SrReO3 (C2/m)

The starting structure is a guess, made by putting other elements into another crystal's structure, and relaxing or resizing it with learned potentials.

The geometry is from r2SCAN (our DFT code, 500 eV cutoff) under symmetry constraints. Single-point runs followed with the hybrid HSE06 (VASP) and the hybrid HSEsol+SOC (our DFT code). Values from PBEsol (our DFT code) follow a separate relaxation.

Computing times, on virtual CPUs of a shared AMD EPYC server
Method | k-points | One run
r2SCAN (our DFT code) | 5×5×7 | 61 s on 1 CPU
r2SCAN (VASP) | 5×5×7 | not given
PBEsol (our DFT code) | 5×5×7 | 62 s on 1 CPU
HSEsol+SOC (our DFT code) | 3×3×4 | 3 min on 2 CPUs
HSE06 (VASP) | 3×3×4 | not given
One run is the wall time to compute the 10-atom cell from scratch, at fixed geometry with those k-points, plus any analysis of its bands, orbitals and charges, which differs between methods. Semilocal runs correct the energies, forces and stresses of HSEsol+SOC (our DFT code) and HSE06 (VASP) for a coarse k-mesh, and a single run's time leaves them out.

HSEsol is HSE06's screened hybrid on PBEsol in place of PBE. The HSE06 k-mesh is coarse, which can put its gap about 0.1 eV off.

{"space_group": "C2/m (No. 12)", "abc_angstrom": [12.709, 5.759, 4.3], "angles": [90, 103.45, 90], "sites": [["O", "4g", 0, 0.2853, 0], ["O", "8j", 0.3416, 0.2375, 0.312], ["Sr", "4i", 0.1593, 0, 0.2036], ["Re", "4i", 0.4338, 0, 0.2721]]}

Sr has 8 O at 2.58 to 2.68 Å.

At 0 K, PBEsol finds no imaginary vibration at the zone centre.

Property | Method and value
Band gap (eV) | r2SCAN gives 0.92, HSE06 gives 1.80, PBEsol gives 0.60, HSEsol+SOC gives 1.74
Formation energy (eV/atom) | r2SCAN gives −2.377, PBEsol gives −2.223
Volume per atom (Å³) | r2SCAN gives 15.30, PBEsol gives 15.06
Bulk modulus (GPa) | PBEsol gives 94
Harmonic-mean electron mass (m_e) | r2SCAN gives 1.854, PBEsol gives 1.793, HSEsol+SOC gives 1.794
Harmonic-mean hole mass (m_e) | HSEsol+SOC gives 2.33
Shear modulus (GPa) | PBEsol gives 41
Debye temperature from elasticity (K) | PBEsol gives 323
Highest TO phonon at Γ (cm⁻¹) | PBEsol gives 809

In r2SCAN the gap is direct; the valence edge is mainly O p and Re d; the conduction edge is mainly Re d and O p.